Relaxed structures: amorphous Al41Ba30Hf29 oxide

A learned potential made each cell by melting and quenching, and DFT then relaxed it at 0 K.

A cell of the glass, with its volume free (Al16Ba12Hf12O60), relaxed in r2SCAN+rVV10:
100
Lattice="11.5297 0 0 0 11.5297 0 0 0 11.5297" pbc="T T T"
Al 4.502 6.07 0.077
O 3.842 3.012 0.341
O 1.002 4.842 0.343
Hf 9.293 7.281 0.34
O 3.802 7.664 0.523
O 8.039 0.259 0.618
Al 10.882 4.498 0.742
O 5.771 9.673 0.679
O 5.809 5.198 0.945
Hf 7.676 9.894 1.172
Al 5.266 3.562 1.289
O 6.644 2.471 1.389
O 3.262 5.234 1.36
Al 0.518 2.036 1.525
O 10.019 5.797 1.496
O 1.056 9.806 1.607
Ba 1.47 7.284 1.7
O 10.689 3.147 1.812
O 8.016 7.885 1.948
O 11.262 0.605 2.06
O 1.881 2.563 2.469
O 9.618 9.884 2.515
Al 2.797 4.05 2.62
Ba 5.278 7.276 2.817
Ba 4.617 11.386 2.807
Ba 8.875 1.342 2.87
O 4.538 3.469 2.973
Hf 11.424 10.435 3.077
O 7.083 10.317 3.161
Ba 8.36 5.454 3.427
O 3.834 9.096 3.553
O 1.811 5.014 3.686
Hf 8.333 8.915 4.068
O 9.823 7.447 4.309
O 0.704 8.977 4.31
O 10.758 0.126 4.66
Ba 0.2 2.873 4.682
O 9.226 3.417 4.734
O 7.002 7.631 4.673
O 2.787 11.418 4.651
Hf 4.922 3.521 4.938
O 4.314 5.474 4.922
Hf 2.669 9.346 5.089
O 5.033 1.51 5.298
Hf 11.483 7.321 5.361
O 2.124 7.365 5.549
O 3.01 3.242 5.627
Hf 2.375 5.366 5.624
O 6.683 4.15 5.653
O 8.643 10.049 5.768
O 0.3 5.435 5.897
Hf 3.076 1.185 6.112
Al 9.846 11.302 6.07
Hf 8.295 3.277 6.447
O 9.112 1.313 6.61
Ba 5.379 7.008 6.647
O 4.058 9.242 6.671
O 1.613 10.208 6.68
O 1.212 1.57 6.78
Ba 6.274 11.282 6.89
O 10.952 8.072 7.101
O 2.792 5.459 7.615
Al 0.386 9.431 7.6
O 10.799 10.866 7.578
O 3.836 0.272 7.706
O 7.094 2.175 7.826
Al 0.512 0.628 8.034
O 9.199 3.878 8.106
O 7.189 7.016 8.238
Hf 3.016 9.962 8.294
O 4.442 3.171 8.439
Ba 8.777 8.795 8.497
Hf 8.881 1.393 8.718
Al 3.235 4.324 8.823
O 1.408 8.735 8.844
O 8.128 11.206 8.836
O 10.957 1.655 9.016
Al 6.034 2.914 9.059
O 1.559 11.329 9.147
Ba 0.619 6.319 9.197
O 6.869 4.414 9.542
O 1.817 3.561 9.644
Al 6.928 6.181 9.71
Al 8.781 4.205 9.833
O 4.25 9.643 9.802
Al 0.24 2.826 10.103
O 5.965 1.654 10.283
O 3.544 5.291 10.301
Ba 3.489 1.04 10.374
O 8.469 2.477 10.422
O 8.591 5.99 10.437
O 10.506 4.073 10.523
O 5.72 7.106 10.582
Al 4.889 8.655 11.082
O 8.665 9.079 11.126
Ba 11.35 10.495 11.149
O 11.075 7.711 11.208
O 0.847 1.806 11.37
Al 2.589 4.239 11.438
Al 7.237 1.661 11.47

A cell of the glass, with its volume free (Al16Ba12Hf11O58), relaxed in r2SCAN+rVV10:
97
Lattice="11.5081 0 0 0 11.5081 0 0 0 11.5081" pbc="T T T"
Hf 4.197 3.918 0.011
O 4.605 9.291 0.218
Hf 8.651 0.084 0.336
Al 7.112 5.904 0.365
O 10.581 0.623 0.512
O 7.766 1.831 0.505
Ba 10.433 7.458 0.498
O 6.244 4.324 0.579
O 2.181 7.913 0.555
O 7.46 9.752 0.628
Ba 10.21 3.521 0.783
Hf 4.2 7.412 0.787
O 8.683 5.663 1.032
O 3.631 2.42 1.082
O 3.36 5.427 1.132
Al 1.555 5.358 1.263
O 6.09 6.924 1.354
Ba 4.512 0.153 1.748
O 1.178 3.711 1.777
O 1.542 0.747 2.184
O 0.114 9.558 2.198
Al 7.788 9.599 2.347
O 9.011 10.871 2.323
O 0.782 6.497 2.411
Hf 11.111 0.131 2.453
Hf 1.604 8.281 2.492
O 3.693 8.295 2.66
O 10.161 1.943 2.952
Hf 2.193 2.575 3.046
O 8.537 8.253 3.177
Ba 6.781 4.991 3.343
O 6.27 9.684 3.36
O 4.184 2.035 3.859
Al 4.759 8.862 3.875
O 2.785 4.21 4.131
O 11.39 11.205 4.435
O 0.905 2.321 4.588
Hf 9.659 2.911 4.611
O 1.508 8.328 4.562
O 7.736 3.084 4.776
O 5.474 7.528 4.79
Hf 7.392 8.157 4.798
Ba 10.568 8.975 4.881
Al 4.101 3.452 4.979
O 10.203 4.779 5.042
O 3.906 9.84 5.011
O 5.061 4.92 5.382
O 7.945 6.393 5.416
Ba 1.225 5.46 5.626
Ba 5.697 0.246 5.706
Al 2.668 8.826 5.789
Hf 0.322 0.897 5.88
O 7.897 9.578 5.951
Al 4.811 6.519 6.145
O 10.165 1.938 6.217
Al 9.326 5.725 6.241
O 3.267 7.282 6.417
O 4.203 2.692 6.57
O 2.11 0.869 6.846
O 10.333 7.075 6.779
O 1.961 9.704 7.154
Ba 6.494 3.843 7.298
O 10.96 11.089 7.321
Al 2.795 2.382 7.542
O 1.602 3.61 7.647
O 8.821 4.858 7.676
O 5.683 6.516 7.668
O 6.766 1.285 7.908
O 4.552 10.912 7.981
Al 2.835 11.259 8.051
Al 0.529 10.103 8.227
O 0.974 6.193 8.396
Al 10.995 7.067 8.404
Ba 8.597 9.324 8.366
Ba 9.476 1.719 8.628
O 11.301 8.704 8.92
O 3.338 1.423 8.954
Hf 5.339 0.905 9.167
Al 5.889 7.025 9.32
Al 8.659 5.276 9.375
Ba 2.604 8.041 9.354
O 1.684 10.808 9.352
Hf 1.056 4.465 9.48
O 9.887 6.471 9.614
O 6.388 8.69 9.573
O 11.342 3.01 9.944
O 8.835 11.142 9.982
O 8.341 3.707 10.098
O 7.211 6.099 10.069
O 5.533 2.783 10.158
O 2.772 3.865 10.203
O 4.541 6.639 10.397
O 5.878 11.438 10.781
Ba 1.512 1.312 11.03
Al 6.101 9.697 10.96
Al 7.03 3.08 11.063
O 0.645 5.488 11.262

A cell of the glass, with its volume free (Al16Ba12Hf11O58), relaxed in r2SCAN+rVV10:
97
Lattice="11.3767 0 0 0 11.3767 0 0 0 11.3767" pbc="T T T"
Hf 4.985 0.254 0.328
Ba 7.741 3.386 0.375
Ba 8.026 7.408 0.394
O 1.473 8.6 0.46
O 4.148 5.434 0.655
O 3.081 11.362 0.707
Ba 1.658 2.628 0.783
Ba 4.163 8.358 0.938
O 8.502 10.431 0.923
O 0.522 0.099 1.352
O 6.664 1.231 1.796
O 5.268 10.384 1.938
Ba 9.914 1.3 2.122
Al 4.997 5.287 2.188
O 5.961 6.768 2.193
O 6.146 3.979 2.431
Hf 7.165 10.676 2.523
O 9.804 3.943 2.634
Ba 1.386 6.755 2.816
O 1.428 4.152 2.943
O 3.803 2.345 3.17
O 8.677 6.652 3.183
Ba 2.195 0.091 3.371
Hf 5.826 2.257 3.368
O 7.23 8.909 3.37
O 3.813 5.279 3.516
Al 7 7.195 3.526
Al 11.282 3.664 3.699
Al 2.929 3.773 3.789
Al 9.201 5.099 3.843
O 8.707 11.225 3.825
O 0.126 1.979 3.991
O 2.822 8.886 4.074
O 6.156 0.265 4.263
O 7.637 2.417 4.469
O 10.711 4.919 4.788
Ba 9.596 8.929 4.84
O 0.372 10.301 4.783
Al 7.724 0.728 4.971
O 7.91 4.974 5.047
O 6.33 7.111 5.167
O 0.44 7.474 5.226
Ba 5.118 9.515 5.406
O 2.725 3.428 5.485
O 5.413 2.92 5.59
Hf 1.592 8.958 5.618
Al 7.189 3.543 5.853
O 3.207 0.487 6.132
Al 3.812 2.171 6.105
Ba 10.95 0.909 6.224
Al 7.43 6.241 6.206
Ba 4.019 5.618 6.385
O 8.269 0.366 6.546
O 2.899 7.918 6.914
O 8.418 3.069 7.019
O 8.62 7.16 7.05
O 6.6 5.07 7.196
Ba 11.17 5.732 7.239
O 1.209 10.255 7.41
O 9.973 9.444 7.518
O 6.886 9.37 7.605
O 5.899 1.099 7.908
O 3.326 2.307 7.852
O 4.192 9.923 7.89
Al 8.459 8.666 7.971
Hf 7.93 1.552 8.143
Hf 2.75 0.086 8.221
O 0.372 2.86 8.267
O 2.232 5.071 8.262
Al 2.021 3.368 8.497
Al 3.124 8.589 8.502
Al 0.032 9.423 8.524
Hf 5.877 10.58 8.847
Al 6.668 4.812 8.95
O 9.725 0.895 8.974
O 0.522 7.796 8.994
O 4.909 4.646 9.163
O 6.926 3.07 9.269
Hf 4.9 2.479 9.366
Al 11.147 1.793 9.565
O 2.386 9.803 9.561
O 4.228 0.504 9.664
O 1.32 0.818 9.672
O 8.471 8.919 9.744
O 3.237 7.364 9.786
O 7.379 0.287 9.856
O 2.856 3.295 10.096
O 10.995 10.149 10.119
Hf 3.251 5.315 10.247
O 7.507 5.621 10.214
Hf 9.05 10.674 10.401
Al 1.432 7.479 10.456
O 5.519 9.872 10.692
O 10.631 2.354 11.118
O 1.469 5.858 11.111
Hf 1.359 10.589 11.216
O 5.196 2.242 11.284

A cell of the glass, with its volume free (Al16Ba11Hf12O59), relaxed in r2SCAN+rVV10:
98
Lattice="11.2452 0 0 0 11.2452 0 0 0 11.2452" pbc="T T T"
O 10.294 4.304 0.036
O 9.63 0.93 0.254
O 11.171 9.249 0.313
Hf 10.965 2.522 0.689
O 1.738 3.285 0.695
O 1.671 6.985 0.844
O 4.636 10.64 0.829
O 1.002 0.713 0.999
O 9.985 6.778 1.035
Ba 7.241 10.681 1.036
O 6.774 2.016 1.095
O 7.926 4.954 1.201
Al 0.14 7.794 1.239
Hf 6.334 6.304 1.328
Al 9.774 5.115 1.65
O 4.344 6.249 1.736
O 7.035 7.942 1.968
Al 2.866 7.107 2.12
O 9.499 3.2 2.202
Hf 7.408 3.283 2.398
Al 1.779 3.607 2.385
O 2.995 8.811 2.418
Al 3.973 10.251 2.371
O 0.417 4.736 2.537
Al 1.133 0.659 2.722
O 2.91 0.37 2.966
O 0.666 2.341 3.02
O 3.41 3.336 3.013
O 6.117 4.766 2.954
O 0.186 7.918 3.028
O 11.222 10.904 3.515
O 9.636 5.528 3.593
O 2.485 6.123 3.618
Ba 8.836 8.21 3.698
O 5.115 9.855 3.694
O 8.266 10.841 3.671
Al 3.768 1.746 3.875
Hf 4.341 5.055 3.852
O 5.467 1.3 3.955
Hf 0.439 6.2 4.021
Hf 10.314 3.417 4.12
O 7.904 2.979 4.308
Al 9.83 11.198 4.549
O 5.065 6.797 4.565
Al 5.204 8.476 4.819
Ba 1.61 9.508 4.831
Hf 6.511 11.026 4.778
O 10.029 1.631 5.012
O 2.66 1.849 5.148
O 0.44 4.58 5.33
O 6.796 8.922 5.422
Ba 7.254 5.448 5.629
O 4.62 4.313 5.651
O 0.611 7.252 5.756
O 10.059 10.046 5.934
O 9.415 3.97 5.986
O 4.004 8.78 6.112
O 7.903 0.357 6.186
Hf 8.345 2.313 6.233
O 5.437 11.165 6.57
Al 10.604 4.972 6.749
Al 2.379 1.834 6.805
Ba 2.992 6.42 6.852
O 9.609 6.417 6.939
Al 4.03 10.205 7.114
O 2.804 0.138 7.235
O 6.936 3.278 7.211
O 0.78 1.404 7.42
Hf 10.87 8.08 7.42
O 1.283 9.305 7.44
Hf 9.085 10.75 7.699
O 3.051 3.144 7.757
Hf 5.007 3.575 7.819
O 5.637 5.679 7.864
O 9.345 1.747 7.969
Ba 6.575 8.234 8.064
Al 1.244 10.957 8.117
O 11.046 4.139 8.206
O 9.051 8.779 8.18
Al 5.853 0.171 8.312
Al 10.967 2.39 8.394
O 4.775 10.015 8.716
O 5.402 1.745 8.826
O 10.745 10.78 8.782
O 0.272 7.033 8.897
O 7.429 10.954 8.904
O 3.591 6.724 9.336
Al 5.061 5.835 9.561
O 4.856 4.12 9.8
O 1.814 10.995 9.81
Ba 9.263 6.249 9.865
O 0.174 2.055 10.034
Ba 7.716 2.537 10.024
Ba 1.611 5.054 10.083
O 6.297 6.608 10.561
Ba 3.028 8.888 10.56
Ba 3.501 1.576 10.846
Hf 11.214 11.034 10.774

A cell of the glass, with its volume free (Al16Ba12Hf11O58), relaxed in r2SCAN+rVV10:
97
Lattice="11.393 0 0 0 11.393 0 0 0 11.393" pbc="T T T"
Hf 6.46 9.916 0.017
O 0.811 10.258 0.027
Ba 10.33 0.561 0.544
O 2.842 1.152 0.684
O 6.02 0.396 0.752
O 2.204 4.311 0.836
Al 0.674 3.452 0.935
O 10.464 4.187 0.932
O 10.094 8.214 0.869
O 1.353 6.982 1.222
Al 4.102 8.03 1.229
O 2.816 9.279 1.234
O 5.687 8.736 1.439
O 8.121 10.408 1.354
Hf 0.701 8.946 1.577
O 7.461 4.65 2.078
Al 9.193 9.203 2.055
O 0.609 2.222 2.151
Hf 9.055 3.686 2.315
Ba 4.847 4.516 2.348
Al 2.168 1.396 2.406
O 8.675 1.721 2.39
Hf 6.997 0.599 2.452
O 10.688 10.086 2.486
O 3.804 7.029 2.661
Al 2.089 6.685 2.835
O 5.975 2.114 3.212
O 3.174 2.529 3.287
O 1.196 8.092 3.526
O 8.569 8.455 3.461
O 1.817 0.145 3.566
O 9.838 4.079 4.038
O 1.942 5.364 3.984
Ba 6.019 8.082 4.054
O 6.85 10.922 4.139
Al 4.549 2.035 4.22
Ba 9.769 6.702 4.607
O 4.315 0.412 4.834
Ba 0.77 2.917 5.038
Ba 9.514 10.5 4.975
O 7.238 5.958 5.096
Al 2.645 11.217 5.075
Al 1.347 8.514 5.283
O 5.016 3.231 5.385
Ba 7.661 3.216 5.358
Al 2.677 5.867 5.504
O 4.402 6.173 5.56
O 2.712 9.56 5.621
O 11.213 8.985 5.92
Hf 5.918 11.169 6.046
O 1.628 7.022 6.206
O 2.012 0.821 6.429
Al 4.71 4.614 6.36
O 2.891 4.438 6.621
O 7.268 0.975 6.719
O 6.449 9.416 6.664
Hf 7.219 6.252 7.018
O 8.688 7.655 6.955
O 9.51 2.338 7.176
O 8.681 4.991 7.494
O 9.181 10.409 7.492
O 4.562 0.078 7.551
O 5.849 4.788 7.645
Al 2.992 0.77 7.887
O 0.741 3.281 7.889
Ba 11.016 6.571 7.921
Al 2.361 3.788 8.139
Ba 4.062 8.711 8.073
Hf 8.655 0.766 8.264
Al 8.872 3.515 8.335
O 6.44 7.497 8.445
Hf 7.964 8.96 8.395
Ba 0.24 9.997 8.431
O 3.212 2.346 8.768
O 7.764 2.468 9.177
Al 11.289 2.514 9.221
O 2.404 11.186 9.231
O 10.485 0.934 9.285
O 9.779 8.392 9.327
O 1.915 7.856 9.424
O 7.444 10.839 9.482
O 10.056 3.744 9.593
O 2.72 4.755 9.566
Ba 5.658 1.411 9.711
O 0.182 5.862 10.333
Ba 6.195 5.685 10.378
O 4.609 10.025 10.523
O 7.581 8.431 10.622
O 0.825 2.616 10.745
Hf 2.081 6.415 10.698
Al 10.174 5.006 10.781
O 8.802 6.017 10.758
Al 9.181 7.722 10.828
Hf 3.016 3.089 10.853
Hf 2.792 10.724 11.148
O 4.835 3.47 11.263
O 4.015 6.86 11.305

A cell of the glass, with its volume free (Al16Ba12Hf11O58), relaxed in r2SCAN+rVV10:
97
Lattice="11.422 0 0 0 11.422 0 0 0 11.422" pbc="T T T"
O 5.297 8.322 0.066
O 0.726 5.197 0.245
Ba 8.45 10.17 0.242
O 11 10.061 0.274
Al 11.361 3.624 0.467
O 9.488 0.943 0.625
O 3.542 1.461 0.587
Al 5.325 1.386 0.653
Al 1.84 6.445 0.806
O 5.676 11.072 0.777
O 9.708 3.845 0.967
O 1.769 11.166 0.982
O 1.48 8.111 1.322
O 0.628 2.125 1.351
Al 0.822 9.718 1.433
O 5.957 2.115 2.095
Ba 5.067 4.567 2.385
O 7.788 9.112 2.442
Hf 2.313 1.333 2.469
O 1.974 5.993 2.549
Ba 5.252 9.11 2.506
Ba 9.829 5.649 2.614
Ba 9.765 1.984 2.861
O 2.779 3.187 2.858
O 10.725 8.085 2.893
O 1.143 9.964 3.185
O 4.018 0.424 3.376
Hf 1.302 7.821 3.547
Al 5.45 1.418 3.611
Hf 9.134 8.911 3.764
O 11.271 3.932 3.878
O 7.521 4.379 3.88
Hf 1.743 4.513 4.016
O 5.678 6.816 4.029
O 3.25 8.129 4.009
O 9.918 10.846 4.036
O 1.284 1.123 4.326
O 8.675 7.058 4.462
O 6.888 0.855 4.563
O 5.237 2.922 4.565
O 3.573 5.227 4.825
O 0.815 6.276 4.925
Al 4.133 6.88 4.931
Hf 0.396 10.712 4.974
Hf 7.165 6.009 5.104
Hf 7.271 2.892 5.261
O 9.074 2.046 5.479
O 0.703 8.738 5.457
Ba 4.017 10.318 5.645
O 8.366 9.429 5.653
Hf 8.653 0.063 5.8
O 2.109 3.489 5.803
Al 1.918 1.654 6.093
Hf 4.2 3.639 6.211
O 3.684 1.629 6.44
Ba 10.686 3.947 6.396
O 8.106 4.526 6.433
O 5.6 5.212 6.415
Al 0.361 7.22 6.395
O 4.211 7.711 6.452
O 1.756 11.207 6.458
O 10.502 11.195 6.533
O 7.168 7.189 6.834
O 10.114 7.249 6.906
Al 8.649 8.152 6.869
O 6.245 2.813 6.982
O 0.721 1.999 7.382
O 7.622 0.175 7.465
Al 5.618 7.734 7.511
O 5.752 9.515 7.549
Al 6.732 4.453 7.56
O 1.078 6.517 7.848
Hf 0.325 0.097 8.195
Al 7.238 10.105 8.305
O 8.533 8.947 8.443
Ba 5.132 1.022 8.464
O 4.303 3.766 8.549
O 0.606 9.584 8.55
Ba 2.75 8.365 8.678
O 5.117 7.086 9.027
Ba 1.79 4.215 9.165
O 7.006 4.43 9.233
O 10.269 0.409 9.486
Ba 10.662 7.91 9.506
O 1.561 0.634 9.853
O 6.659 10.533 9.87
Al 5.455 3.99 9.967
O 3.821 10.519 10.174
Ba 8.632 2.588 10.264
O 11.283 2.798 10.359
O 5.797 2.362 10.664
Al 4.731 6.809 10.695
O 2.96 6.696 10.902
Al 5.336 9.975 10.851
Al 2.777 0.197 11.015
Hf 11.289 0.731 11.214
O 5.174 5.184 11.226
